Relaxed point defects in RhTaO4 (Pnc2)

Each is one defect in a periodic cell, named by the atoms that it adds and removes. Nearby atoms may have rearranged, and its site needn't be the most stable one. Unless it was free, the lattice is the bulk crystal's, which may come from another functional.

One Rh vacancy (O64Rh15Ta16, charge -3), loosely relaxed in r2SCAN:
95
Lattice="0 9.2783 -5.6165 0 9.2783 5.6165 10.1902 0 -5.6165" pbc="T T T"
O 9.192 7.952 -8.982
O 8.451 5.876 -7.752
O 6.791 8.013 -7.779
O 8.476 10.544 -7.768
Rh 10.179 6.924 -7.597
Ta 7.625 4.641 -6.551
Ta 7.648 9.257 -6.617
Ta 7.614 13.905 -6.583
Ta 2.384 9.294 -6.498
O 9.267 3.581 -6.3
O 5.998 5.714 -6.275
O 4.169 8.228 -6.319
O 9.264 8.197 -6.272
O 6.026 10.327 -6.296
O 9.243 12.856 -6.256
O 8.425 1.129 -5.021
O 1.769 8.149 -5.018
O 6.828 8.204 -4.995
O 3.371 10.314 -4.971
O 8.452 10.324 -4.976
O 6.818 12.849 -4.954
O 8.468 14.96 -4.979
O 6.83 3.583 -4.94
O 3.363 5.694 -4.938
O 8.446 5.711 -4.948
Rh 5.087 9.252 -4.859
Rh 5.096 4.638 -4.807
Rh 10.187 4.639 -4.828
Rh 5.096 13.916 -4.802
Ta 7.697 2.285 -3.793
Ta 2.496 6.991 -3.791
Ta 2.523 11.581 -3.808
Ta 7.635 11.573 -3.76
Ta 7.67 16.253 -3.808
Ta 7.621 6.992 -3.731
O 6.035 1.255 -3.481
O 4.182 3.39 -3.468
O 6.01 5.889 -3.469
O 4.158 8.025 -3.479
O 9.283 8.011 -3.509
O 6.009 10.528 -3.494
O 9.244 12.69 -3.507
O 9.272 3.42 -3.443
O 0.919 5.859 -3.444
O 1 10.604 -3.368
O 4.168 12.689 -3.437
O 6.024 15.147 -3.44
O 3.349 1.237 -2.166
O 1.738 3.419 -2.175
O 8.455 5.857 -2.176
O 6.843 8.04 -2.167
O 3.401 10.542 -2.162
O 8.484 10.546 -2.188
O 6.799 3.373 -2.137
O 3.394 5.903 -2.135
Rh 10.187 6.913 -2.06
O 1.717 8.01 -2.149
O 1.742 12.679 -2.135
O 6.84 12.653 -2.146
O 3.352 15.18 -2.144
Rh 5.092 2.288 -2.022
Rh 5.101 6.989 -2.021
Rh 0.014 11.631 -1.982
Rh 5.111 11.586 -2.008
Rh 5.081 16.248 -2.008
Ta 2.58 4.65 -0.965
Ta 2.546 9.298 -0.999
Ta 7.808 9.261 -0.884
Ta 2.567 13.914 -0.933
O 0.956 1.16 -0.801
O 9.234 8.115 -0.8
O 4.167 8.226 -0.678
O 6.024 10.327 -0.704
O 0.928 10.356 -0.657
O 4.193 12.839 -0.656
O 0.925 14.974 -0.684
O 4.165 3.538 -0.643
O 0.95 5.698 -0.64
O 6.026 5.735 -0.645
O 1.724 3.596 0.638
O 1.742 8.231 0.641
O 6.823 8.242 0.645
O 3.365 10.352 0.623
O 3.376 5.706 0.665
O 1.747 12.845 0.67
Rh 0.002 9.278 0.784
Rh 5.107 9.304 0.757
Rh 0.004 13.916 0.789
Ta 2.558 6.982 1.859
Ta 2.572 11.564 1.887
O 0.947 5.868 2.108
O 4.184 8.029 2.123
O 0.909 10.547 2.105
O 1.709 8.01 3.429
Rh 0.005 11.643 3.557

One Ta vacancy (O64Rh16Ta15, charge -5), loosely relaxed in r2SCAN:
95
Lattice="0 9.2783 -5.6165 0 9.2783 5.6165 10.1902 0 -5.6165" pbc="T T T"
O 9.275 8.012 -9.145
O 8.409 5.858 -7.719
Rh 10.186 6.934 -7.676
O 6.854 8.042 -7.727
O 8.45 10.539 -7.721
Ta 2.549 9.279 -6.612
Ta 7.664 9.292 -6.472
Ta 7.643 13.918 -6.5
Ta 7.644 4.639 -6.437
O 9.286 8.231 -6.365
O 9.283 3.562 -6.303
O 6.002 5.714 -6.304
O 4.185 8.218 -6.314
O 5.999 10.353 -6.342
O 9.278 12.861 -6.305
O 3.353 5.735 -4.985
O 1.749 8.212 -5.011
O 3.347 10.346 -5.012
O 8.448 1.05 -4.921
O 6.817 3.558 -4.913
O 8.469 5.721 -4.912
O 6.839 8.229 -4.921
Rh 0.009 9.26 -4.852
Rh 5.086 9.297 -4.852
O 8.429 10.404 -4.935
O 6.841 12.852 -4.92
O 8.445 14.984 -4.92
Rh 5.055 4.633 -4.839
Rh 5.076 13.893 -4.837
Ta 7.667 2.319 -3.679
Ta 7.619 6.96 -3.678
Ta 7.645 11.62 -3.656
Ta 7.641 16.215 -3.656
Ta 2.537 7.094 -3.568
Ta 2.557 11.464 -3.569
O 6.02 1.275 -3.526
O 4.108 3.424 -3.467
O 9.278 3.395 -3.537
O 0.932 5.869 -3.504
O 6.006 5.886 -3.539
O 9.266 8.005 -3.525
O 4.2 8.086 -3.471
O 0.895 10.472 -3.472
O 6.009 10.548 -3.53
O 4.163 12.69 -3.501
O 9.294 12.683 -3.506
O 5.991 15.154 -3.507
O 3.35 1.263 -2.205
O 1.709 3.334 -2.217
O 1.643 7.984 -2.22
O 3.452 10.574 -2.22
O 3.388 15.221 -2.216
Rh 5.074 2.328 -2.063
O 6.826 3.396 -2.119
O 3.378 5.85 -2.128
O 8.46 5.882 -2.118
O 6.835 8.016 -2.104
O 8.432 10.513 -2.11
Rh 5.099 11.624 -2.059
O 1.717 12.708 -2.129
O 6.878 12.699 -2.103
Rh 5.082 6.975 -1.954
Rh 0.013 11.583 -1.954
Rh 10.186 11.579 -2.039
Rh 5.1 16.255 -2.039
Ta 2.51 4.535 -0.964
Ta 2.586 14.021 -0.963
Ta 7.623 9.264 -0.855
O 0.91 1.058 -0.7
O 4.176 3.528 -0.678
O 0.934 5.705 -0.708
O 6.006 5.693 -0.691
O 9.287 8.203 -0.724
O 6 10.323 -0.75
O 4.16 12.848 -0.703
O 0.919 15.026 -0.68
O 4.191 7.988 -0.524
O 0.905 10.567 -0.526
O 1.742 3.544 0.63
O 3.347 5.63 0.605
O 1.748 12.925 0.604
O 1.6 8.207 0.691
O 6.858 8.152 0.682
Rh 5.085 9.21 0.707
Rh 0.011 9.346 0.706
O 3.496 10.349 0.692
Rh 0.04 4.646 0.777
Rh 0.02 13.941 0.779
Ta 2.567 7.05 1.658
Ta 2.53 11.507 1.657
O 0.987 5.857 2.148
O 4.189 8.055 2.144
O 0.906 10.503 2.142
O 1.747 8.015 3.411
Rh 0.022 6.95 3.553

One interstitial O atom (O65Rh16Ta16, charge -2), loosely relaxed in r2SCAN:
97
Lattice="0 9.2783 -5.6165 0 9.2783 5.6165 10.1902 0 -5.6165" pbc="T T T"
O 9.284 8.003 -9.111
O 6.753 8.1 -7.964
O 8.484 5.876 -7.894
O 8.369 10.452 -7.757
Rh 10.136 11.524 -7.607
Ta 7.657 13.93 -6.666
Ta 7.604 4.878 -6.488
Ta 7.575 9.02 -6.455
Ta 2.549 9.265 -6.52
O 9.222 3.58 -6.277
O 4.195 8.22 -6.259
O 9.392 8.312 -6.334
O 6.046 10.339 -6.266
O 9.258 12.857 -6.296
O 7.295 6.98 -5.876
O 8.462 1.022 -5.008
O 8.572 10.47 -5.007
O 6.833 12.894 -5.011
O 8.462 14.99 -5.04
O 6.802 3.543 -4.946
O 3.339 5.685 -4.935
O 1.737 8.191 -4.931
O 3.308 10.341 -4.936
Rh 5.055 4.576 -4.812
O 8.582 5.49 -4.835
Rh 0.001 9.259 -4.834
Rh 5.09 9.38 -4.765
Rh 5.098 13.916 -4.828
Rh 10.18 13.927 -4.827
O 6.945 8.742 -4.549
Ta 7.616 6.984 -3.94
Ta 7.64 2.236 -3.766
Ta 7.669 11.659 -3.802
Ta 7.638 16.251 -3.84
Ta 2.57 6.95 -3.709
Ta 2.555 11.572 -3.665
O 5.976 1.24 -3.495
O 9.271 3.306 -3.464
O 0.92 5.884 -3.483
O 6.006 5.918 -3.529
O 9.274 8.002 -3.513
O 4.168 8.055 -3.455
O 0.911 10.493 -3.458
O 5.986 10.67 -3.459
O 9.281 12.724 -3.451
O 6.001 15.197 -3.52
O 4.162 3.384 -3.407
O 4.167 12.69 -3.449
O 6.806 3.38 -2.184
O 8.454 5.907 -2.234
O 6.814 7.974 -2.167
O 8.474 10.517 -2.208
O 3.36 1.247 -2.111
O 1.723 3.379 -2.112
O 3.358 5.876 -2.123
O 1.743 8.017 -2.113
O 3.4 10.526 -2.097
O 1.69 12.629 -2.109
O 6.912 12.696 -2.14
O 3.342 15.145 -2.116
Rh 5.067 16.226 -2.052
Rh 5.11 2.292 -1.992
Rh 5.1 6.94 -2.022
Rh 10.176 6.947 -2.043
Rh 0.012 6.953 -2.024
Rh 10.158 11.624 -1.995
Rh 5.126 11.66 -1.977
Ta 7.635 9.266 -1.045
Ta 2.55 4.617 -0.896
Ta 2.568 9.267 -0.896
Ta 2.517 13.894 -0.908
O 5.718 14.661 -0.895
O 0.903 1.057 -0.681
O 4.196 3.551 -0.665
O 0.919 5.672 -0.658
O 6.015 5.696 -0.679
O 4.182 8.175 -0.673
O 9.263 8.197 -0.682
O 6.03 10.345 -0.676
O 0.904 14.981 -0.685
O 0.954 10.366 -0.644
O 4.093 12.748 -0.574
O 6.811 8.219 0.575
O 1.809 3.504 0.671
O 3.358 5.698 0.69
O 1.738 8.194 0.683
O 3.351 10.325 0.71
O 1.713 12.854 0.706
Rh 0.045 4.521 0.82
Rh 0.027 9.314 0.797
Rh 5.091 9.272 0.779
Ta 2.532 6.944 1.906
Ta 2.54 11.594 1.911
O 0.939 5.84 2.149
O 4.159 8.049 2.124
O 0.92 10.536 2.176
O 1.732 8.009 3.495

One interstitial O atom (O65Rh16Ta16, charge -1, atomic moments summing to 1 μB), loosely relaxed in r2SCAN:
97
Lattice="0 9.2783 -5.6165 0 9.2783 5.6165 10.1902 0 -5.6165" pbc="T T T"
Rh 10.188 9.261 -10.448
O 9.286 8.001 -9.105
O 6.751 8.099 -7.961
O 8.491 5.87 -7.896
O 8.368 10.449 -7.751
Rh 10.137 11.519 -7.601
Ta 7.657 13.929 -6.662
Ta 7.616 4.877 -6.49
Ta 7.57 9.026 -6.458
Ta 2.546 9.266 -6.54
O 9.236 3.578 -6.27
O 4.192 8.225 -6.251
O 9.401 8.312 -6.322
O 6.037 10.339 -6.263
O 9.261 12.854 -6.29
O 7.329 6.983 -5.879
O 8.461 1.025 -5.005
O 8.568 10.466 -5.005
O 6.831 12.89 -5.005
O 8.461 14.986 -5.036
O 6.799 3.54 -4.946
O 3.333 5.678 -4.944
O 1.731 8.192 -4.941
O 3.304 10.339 -4.947
Rh 5.049 4.573 -4.81
O 8.576 5.477 -4.82
Rh 5.085 9.382 -4.76
Rh 5.099 13.916 -4.825
Rh 10.178 13.925 -4.823
O 6.936 8.736 -4.553
Ta 7.62 6.984 -3.936
Ta 7.638 2.237 -3.766
Ta 7.668 11.657 -3.8
Ta 7.638 16.251 -3.839
Ta 2.565 6.95 -3.731
Ta 2.552 11.574 -3.687
O 5.974 1.236 -3.487
O 9.278 3.303 -3.452
O 0.917 5.884 -3.474
O 5.996 5.916 -3.536
O 9.28 8.007 -3.512
O 4.165 8.055 -3.451
O 0.911 10.493 -3.452
O 5.999 15.195 -3.51
O 4.164 3.387 -3.402
O 5.983 10.666 -3.445
O 4.168 12.689 -3.443
O 9.285 12.719 -3.448
O 6.805 3.38 -2.181
O 8.45 5.907 -2.231
O 6.815 7.974 -2.169
O 8.473 10.522 -2.202
O 3.358 1.248 -2.125
O 1.725 3.378 -2.124
O 3.358 5.88 -2.136
O 1.742 8.016 -2.122
O 3.404 10.533 -2.106
O 1.687 12.624 -2.117
O 6.911 12.706 -2.134
O 3.345 15.146 -2.125
Rh 5.108 2.293 -1.993
Rh 5.1 6.941 -2.028
Rh 10.175 6.947 -2.045
Rh 0.012 6.953 -2.017
Rh 10.161 11.623 -1.994
Rh 5.126 11.667 -1.971
Rh 5.065 16.229 -2.045
Ta 7.635 9.265 -1.042
Ta 2.554 4.618 -0.917
Ta 2.577 9.264 -0.922
Ta 2.507 13.899 -0.932
O 5.731 14.691 -0.849
O 0.9 1.058 -0.675
O 4.197 3.552 -0.661
O 6.013 5.697 -0.677
O 4.187 8.174 -0.669
O 9.264 8.197 -0.68
O 6.025 10.349 -0.669
O 0.899 14.983 -0.678
O 0.918 5.669 -0.644
O 0.955 10.365 -0.633
O 4.096 12.754 -0.568
O 6.813 8.22 0.577
O 1.809 3.51 0.66
O 3.36 5.697 0.68
O 1.741 8.201 0.671
O 3.354 10.325 0.697
O 1.711 12.851 0.695
Rh 0.044 4.518 0.829
Rh 0.028 9.316 0.797
Rh 5.093 9.271 0.781
Ta 2.532 6.946 1.885
Ta 2.537 11.592 1.889
O 4.161 8.044 2.13
O 0.938 5.838 2.158
O 0.917 10.529 2.187
O 1.731 8.005 3.484

One interstitial Rh atom (O64Rh17Ta16, charge +3), loosely relaxed in r2SCAN:
97
Lattice="0 9.2783 -5.6165 0 9.2783 5.6165 10.1902 0 -5.6165" pbc="T T T"
Rh 10.181 9.284 -10.433
O 9.245 8.043 -9.114
O 8.451 5.898 -7.779
O 6.808 7.999 -7.76
O 8.462 10.491 -7.77
Rh 10.178 6.953 -7.74
Rh 10.187 11.572 -7.621
Ta 7.61 4.638 -6.611
Ta 7.581 9.301 -6.58
Ta 2.53 9.281 -6.53
Ta 7.639 13.904 -6.543
O 9.205 3.505 -6.286
O 6.01 5.715 -6.254
O 4.165 8.191 -6.257
O 9.309 8.228 -6.252
O 5.993 10.337 -6.279
O 9.254 12.835 -6.279
O 6.847 3.622 -4.955
O 3.356 5.676 -4.952
O 8.426 10.43 -5.019
O 6.78 12.881 -4.951
O 8.458 14.97 -4.95
O 8.452 1.074 -4.946
O 8.525 5.709 -4.888
Rh 10.178 6.953 -4.916
O 1.713 8.216 -4.942
O 6.871 8.205 -4.944
O 3.39 10.307 -4.943
Rh 10.166 4.376 -4.813
Rh 5.077 4.622 -4.824
Rh 5.102 9.252 -4.803
Rh 5.069 13.935 -4.802
Rh 10.176 13.901 -4.816
Ta 7.583 2.315 -3.752
Ta 2.558 6.952 -3.77
Ta 2.562 11.564 -3.754
Ta 7.607 11.621 -3.766
Ta 7.612 16.235 -3.785
Ta 7.496 6.943 -3.644
O 5.987 1.235 -3.466
O 4.184 3.395 -3.467
O 5.967 5.845 -3.466
O 0.92 5.865 -3.5
O 4.179 8.019 -3.458
O 9.308 8.065 -3.473
O 0.922 10.513 -3.456
O 6.011 10.522 -3.464
O 4.157 12.668 -3.462
O 9.244 12.675 -3.454
O 5.99 15.17 -3.46
O 9.249 3.31 -3.432
O 1.717 8.008 -2.153
O 8.452 10.546 -2.17
O 1.716 12.64 -2.161
O 6.784 12.679 -2.157
O 3.345 1.267 -2.129
O 1.707 3.417 -2.145
O 6.824 3.361 -2.14
O 3.361 5.905 -2.135
O 8.441 5.908 -2.128
O 6.831 8.044 -2.127
O 3.383 10.506 -2.147
O 3.338 15.137 -2.118
Rh 5.086 2.314 -2.009
Rh 5.081 6.963 -1.979
Rh 5.084 11.594 -2.008
Rh 10.17 11.614 -2.004
Rh 5.088 16.223 -1.981
Rh 10.178 6.955 -1.935
Ta 2.559 9.269 -0.981
Ta 2.592 4.603 -0.95
Ta 7.661 9.338 -0.915
Ta 2.505 13.844 -0.898
O 0.913 1.071 -0.665
O 4.179 3.567 -0.661
O 9.259 8.216 -0.655
O 0.961 10.401 -0.672
O 6.003 10.358 -0.658
O 4.166 12.825 -0.655
O 0.906 14.969 -0.658
O 0.856 5.68 -0.634
O 6.005 5.714 -0.641
O 4.16 8.19 -0.634
O 1.744 3.477 0.606
O 3.297 5.703 0.68
O 1.64 8.193 0.738
O 6.812 8.233 0.655
O 3.319 10.285 0.671
O 1.716 12.829 0.681
Rh 5.093 9.288 0.792
Rh 0.002 9.533 0.805
Ta 2.588 11.592 1.88
Ta 2.679 6.962 1.989
O 0.86 5.847 2.142
O 4.202 8.07 2.151
O 0.918 10.598 2.184
O 1.728 7.999 3.497

One interstitial Rh atom (O64Rh17Ta16, charge +4, atomic moments summing to 1 μB), loosely relaxed in r2SCAN:
97
Lattice="0 9.2783 -5.6165 0 9.2783 5.6165 10.1902 0 -5.6165" pbc="T T T"
Rh 10.182 9.286 -10.432
O 9.246 8.045 -9.116
O 8.454 5.896 -7.784
Rh 10.179 6.953 -7.75
O 6.808 7.996 -7.759
O 8.458 10.494 -7.764
Rh 10.183 11.571 -7.62
Ta 7.602 4.642 -6.623
Ta 7.569 9.302 -6.578
Ta 2.53 9.279 -6.532
Ta 7.639 13.906 -6.539
O 9.22 3.514 -6.272
O 6.003 5.708 -6.253
O 4.163 8.188 -6.25
O 9.321 8.221 -6.267
O 5.992 10.342 -6.277
O 9.251 12.827 -6.271
O 6.86 3.626 -4.956
O 3.354 5.661 -4.953
O 8.444 10.396 -5.005
O 6.78 12.878 -4.951
O 8.462 14.971 -4.951
O 8.462 1.088 -4.939
O 8.519 5.741 -4.888
Rh 10.179 6.954 -4.93
O 1.709 8.214 -4.946
O 6.871 8.2 -4.945
O 3.389 10.308 -4.945
Rh 10.152 4.42 -4.807
Rh 5.073 4.607 -4.827
Rh 5.101 9.252 -4.8
Rh 5.069 13.934 -4.8
Rh 10.176 13.899 -4.815
Ta 2.557 6.948 -3.783
Ta 2.558 11.571 -3.768
Ta 7.612 11.614 -3.776
Ta 7.612 16.238 -3.792
Ta 7.583 2.316 -3.748
Ta 7.451 6.945 -3.618
O 5.989 1.246 -3.471
O 4.182 3.384 -3.471
O 5.951 5.82 -3.462
O 0.92 5.863 -3.502
O 4.178 8.017 -3.457
O 9.312 8.037 -3.475
O 0.918 10.519 -3.455
O 6.015 10.522 -3.464
O 4.154 12.667 -3.463
O 9.249 12.67 -3.452
O 5.99 15.171 -3.459
O 9.27 3.332 -3.43
O 1.713 8.012 -2.161
O 3.379 10.511 -2.157
O 8.457 10.551 -2.168
O 1.712 12.634 -2.163
O 6.789 12.675 -2.163
O 3.343 1.265 -2.133
O 1.71 3.414 -2.143
O 6.827 3.364 -2.139
O 3.36 5.91 -2.137
O 8.437 5.91 -2.13
O 6.828 8.057 -2.117
O 3.341 15.125 -2.111
Rh 5.086 2.315 -2.01
Rh 5.08 6.964 -1.978
Rh 5.084 11.594 -2.012
Rh 10.175 11.614 -2.003
Rh 5.089 16.222 -1.978
Rh 10.178 6.954 -1.931
Ta 2.602 4.604 -0.953
Ta 2.568 9.264 -0.998
Ta 7.668 9.352 -0.905
Ta 2.499 13.831 -0.895
O 0.917 1.078 -0.657
O 4.178 3.563 -0.66
O 9.261 8.217 -0.654
O 0.945 10.395 -0.656
O 6.004 10.366 -0.661
O 4.164 12.817 -0.658
O 0.905 14.966 -0.657
O 0.845 5.686 -0.65
O 6.006 5.718 -0.635
O 4.165 8.197 -0.635
O 1.726 3.511 0.616
O 3.296 5.708 0.676
O 1.649 8.165 0.732
O 6.814 8.247 0.658
O 3.307 10.281 0.666
O 1.707 12.818 0.684
Rh 5.096 9.301 0.789
Rh 0.015 9.487 0.809
Ta 2.586 11.59 1.879
Ta 2.72 6.962 2.009
O 0.856 5.872 2.14
O 4.218 8.09 2.155
O 0.899 10.575 2.186
O 1.731 7.997 3.492

One interstitial Rh atom (O64Rh17Ta16, charge +2, atomic moments summing to 1 μB), loosely relaxed in r2SCAN:
97
Lattice="0 9.2783 -5.6165 0 9.2783 5.6165 10.1902 0 -5.6165" pbc="T T T"
Rh 10.183 9.284 -10.432
O 9.248 8.047 -9.114
O 8.452 5.886 -7.781
O 8.456 10.489 -7.753
Rh 10.182 6.942 -7.741
O 6.809 7.995 -7.735
Rh 10.185 11.564 -7.617
Ta 7.648 4.648 -6.542
Ta 2.533 9.286 -6.526
Ta 7.577 9.303 -6.549
Ta 7.643 13.915 -6.535
O 9.185 3.468 -6.341
O 5.979 5.695 -6.285
O 4.164 8.189 -6.257
O 9.302 8.219 -6.25
O 5.986 10.346 -6.279
O 9.257 12.842 -6.291
O 3.351 5.679 -4.959
O 8.387 5.883 -4.959
O 8.423 10.433 -4.998
O 8.459 1.078 -4.929
O 6.843 3.626 -4.931
Rh 10.176 6.921 -4.924
O 1.712 8.209 -4.944
O 6.844 8.239 -4.924
O 3.375 10.303 -4.946
O 6.79 12.886 -4.947
O 8.459 14.977 -4.946
Rh 10.18 4.312 -4.827
Rh 5.068 4.623 -4.835
Rh 5.089 9.264 -4.799
Rh 10.184 9.509 -4.818
Rh 5.075 13.938 -4.812
Rh 10.18 13.901 -4.824
Ta 2.557 6.949 -3.765
Ta 7.616 16.231 -3.753
Ta 7.584 2.313 -3.731
Ta 2.574 11.565 -3.731
Ta 7.6 11.638 -3.732
Ta 7.456 6.963 -3.622
O 5.986 1.22 -3.461
O 4.188 3.388 -3.479
O 5.944 5.838 -3.466
O 0.921 5.861 -3.509
O 4.173 8.025 -3.46
O 9.305 8.05 -3.486
O 6.006 10.529 -3.471
O 4.18 12.668 -3.461
O 9.258 12.666 -3.478
O 5.983 15.175 -3.468
O 9.236 3.299 -3.425
O 0.928 10.499 -3.447
O 1.705 3.411 -2.163
O 1.718 8.005 -2.155
O 8.454 10.523 -2.173
O 1.715 12.641 -2.155
O 3.349 1.27 -2.131
O 6.825 3.369 -2.128
O 3.358 5.906 -2.144
O 8.43 5.922 -2.131
O 6.796 8.081 -2.088
O 3.413 10.493 -2.127
O 6.807 12.692 -2.138
O 3.337 15.133 -2.128
Rh 5.092 2.318 -2.016
Rh 5.072 6.967 -1.979
Rh 5.101 11.605 -2.003
Rh 10.17 11.594 -2.027
Rh 5.082 16.217 -1.981
Rh 10.182 6.964 -1.941
Ta 2.559 9.266 -0.981
Ta 2.589 4.585 -0.95
Ta 7.66 9.343 -0.89
Ta 2.505 13.853 -0.904
O 0.905 1.061 -0.68
O 4.223 3.601 -0.709
O 0.854 5.667 -0.657
O 9.253 8.215 -0.651
O 0.962 10.391 -0.669
O 4.165 12.824 -0.662
O 0.909 14.976 -0.663
O 6.007 5.726 -0.646
O 4.155 8.18 -0.624
O 6.013 10.383 -0.633
O 1.909 3.424 0.56
O 3.303 5.707 0.669
O 1.643 8.175 0.724
O 6.816 8.234 0.682
O 3.319 10.28 0.671
O 1.719 12.828 0.674
Rh 5.094 9.285 0.798
Ta 2.586 11.589 1.878
Ta 2.668 6.96 1.974
O 0.867 5.853 2.157
O 4.196 8.069 2.152
O 0.929 10.575 2.164
O 1.734 8.002 3.494

One interstitial Ta atom (O64Rh16Ta17, charge +5), loosely relaxed in r2SCAN:
97
Lattice="0 9.2783 -5.6165 0 9.2783 5.6165 10.1902 0 -5.6165" pbc="T T T"
O 9.269 8.03 -9.108
O 8.456 5.905 -7.79
O 6.808 8.009 -7.772
O 8.459 10.503 -7.765
Rh 10.187 6.957 -7.731
Ta 7.586 4.63 -6.636
Ta 2.532 9.281 -6.555
Ta 7.509 9.35 -6.594
Ta 7.656 13.913 -6.552
O 9.222 3.526 -6.291
O 5.997 5.709 -6.271
O 4.166 8.186 -6.259
O 9.28 8.242 -6.291
O 5.958 10.379 -6.28
O 9.271 12.848 -6.288
Ta 10.188 6.956 -5.079
O 6.859 3.625 -4.975
O 3.351 5.654 -4.96
O 1.713 8.206 -4.969
O 6.879 8.213 -4.964
O 3.383 10.305 -4.968
O 8.458 10.402 -5.026
O 6.803 12.889 -4.967
O 8.474 14.987 -4.967
O 8.49 1.1 -4.928
O 8.512 5.805 -4.946
Rh 10.168 4.433 -4.827
Rh 5.065 4.6 -4.85
Rh 0.006 9.274 -4.821
Rh 5.097 9.26 -4.809
Rh 5.089 13.933 -4.809
Rh 10.18 13.918 -4.821
Ta 2.575 6.957 -3.806
Ta 2.561 11.575 -3.787
Ta 7.625 11.617 -3.785
Ta 7.611 16.236 -3.804
Ta 7.596 2.34 -3.746
Ta 7.373 6.979 -3.572
O 6.004 1.255 -3.492
O 4.181 3.382 -3.489
O 5.926 5.794 -3.481
O 0.914 5.888 -3.494
O 4.184 8.023 -3.464
O 9.29 7.982 -3.549
O 0.926 10.52 -3.472
O 6.021 10.53 -3.491
O 4.163 12.665 -3.489
O 9.259 12.675 -3.47
O 6 15.173 -3.467
O 9.273 3.361 -3.438
O 3.357 1.262 -2.151
O 1.726 3.411 -2.151
O 3.378 5.904 -2.158
O 8.432 5.925 -2.165
O 1.729 8.009 -2.175
O 3.396 10.509 -2.191
O 8.466 10.561 -2.179
O 1.72 12.632 -2.181
O 6.791 12.683 -2.19
O 6.83 3.375 -2.149
O 6.815 8.096 -2.099
O 3.372 15.097 -2.101
Rh 5.094 2.319 -2.034
Rh 5.092 6.966 -1.985
Rh 10.188 6.957 -1.968
Rh -0.001 11.576 -2.018
Rh 5.093 11.597 -2.038
Rh 10.187 11.616 -2.018
Rh 5.093 16.227 -1.984
Ta 2.678 4.564 -0.98
Ta 2.601 9.284 -1.021
Ta 7.703 9.385 -0.878
Ta 2.484 13.808 -0.881
O 0.914 1.063 -0.674
O 4.228 3.534 -0.663
O 0.905 5.672 -0.677
O 4.187 8.201 -0.651
O 9.279 8.208 -0.68
O 0.963 10.386 -0.675
O 6.028 10.385 -0.685
O 4.157 12.805 -0.683
O 0.906 14.982 -0.683
O 6.018 5.725 -0.646
O 1.729 3.513 0.588
O 3.327 10.29 0.64
O 3.306 5.701 0.651
O 1.674 8.109 0.67
O 6.834 8.259 0.658
O 1.696 12.814 0.686
Rh 5.121 9.314 0.766
Rh 0.018 9.48 0.791
Ta 2.59 11.575 1.868
Ta 2.813 6.937 2.042
O 0.896 5.933 2.067
O 4.258 8.122 2.138
O 0.914 10.553 2.179
O 1.754 7.988 3.451

One interstitial Ta atom (O64Rh16Ta17, charge +4, atomic moments summing to 1 μB), loosely relaxed in r2SCAN:
97
Lattice="0 9.2783 -5.6165 0 9.2783 5.6165 10.1902 0 -5.6165" pbc="T T T"
O 9.273 8.035 -9.112
O 8.47 5.894 -7.794
O 6.816 7.994 -7.755
O 8.459 10.502 -7.757
Rh 10.186 11.571 -7.618
Ta 7.598 4.642 -6.612
Ta 7.527 9.343 -6.578
Ta 7.659 13.916 -6.55
Ta 2.531 9.286 -6.532
O 9.191 3.503 -6.306
O 5.961 5.689 -6.305
O 4.165 8.186 -6.269
O 9.297 8.219 -6.288
O 5.965 10.373 -6.296
O 9.272 12.849 -6.287
Ta 10.131 6.834 -5.061
O 6.845 3.636 -4.967
O 3.344 5.665 -4.963
O 8.351 5.956 -5.005
O 1.713 8.207 -4.96
O 3.376 10.308 -4.966
O 8.465 10.396 -5.017
O 6.815 12.887 -4.97
O 8.473 14.991 -4.965
O 8.496 1.111 -4.918
Rh 5.052 4.606 -4.857
O 6.858 8.245 -4.95
Rh 10.18 4.362 -4.821
Rh 0.007 9.282 -4.825
Rh 5.092 9.272 -4.818
Rh 5.098 13.938 -4.822
Rh 10.182 13.919 -4.826
Ta 2.58 6.959 -3.783
Ta 2.573 11.584 -3.756
Ta 7.631 11.616 -3.771
Ta 7.617 16.236 -3.779
Ta 7.592 2.354 -3.746
Ta 7.345 6.999 -3.564
O 9.296 7.976 -3.552
O 6.015 1.234 -3.48
O 4.179 3.377 -3.501
O 5.907 5.807 -3.491
O 0.917 5.893 -3.505
O 4.186 8.037 -3.472
O 0.922 10.522 -3.474
O 6.017 10.538 -3.505
O 4.19 12.667 -3.49
O 9.266 12.677 -3.484
O 5.999 15.174 -3.475
O 9.232 3.36 -3.392
O 1.726 3.408 -2.163
O 3.38 5.92 -2.161
O 8.421 5.934 -2.171
O 1.728 8.02 -2.175
O 3.414 10.495 -2.162
O 8.46 10.55 -2.182
O 1.722 12.637 -2.171
O 6.804 12.69 -2.189
O 3.359 1.258 -2.145
O 6.82 3.379 -2.147
Rh 0.009 6.96 -2.118
O 6.8 8.124 -2.073
O 3.362 15.1 -2.11
Rh 5.102 2.315 -2.047
Rh 5.087 6.975 -1.988
Rh 5.104 11.602 -2.037
Rh 10.179 11.607 -2.028
Rh 5.087 16.228 -1.995
Ta 2.684 4.546 -0.972
Ta 2.593 9.278 -0.996
Ta 7.707 9.39 -0.853
Ta 2.479 13.814 -0.867
O 0.907 1.065 -0.687
O 4.281 3.571 -0.717
O 0.926 5.68 -0.714
O 6.027 5.737 -0.656
O 9.281 8.21 -0.688
O 0.969 10.381 -0.666
O 6.038 10.401 -0.675
O 4.154 12.804 -0.694
O 0.902 14.987 -0.69
O 4.191 8.198 -0.647
O 1.918 3.467 0.541
O 3.323 5.717 0.644
O 1.635 8.082 0.664
O 6.843 8.258 0.672
O 3.331 10.281 0.656
O 1.701 12.812 0.688
Rh 5.126 9.312 0.771
Rh 0.02 9.437 0.786
Ta 2.581 11.562 1.886
Ta 2.795 6.942 2.033
O 0.902 5.913 2.074
O 4.249 8.122 2.126
O 0.911 10.538 2.164
O 1.754 7.994 3.458
Rh -0.001 6.961 3.645
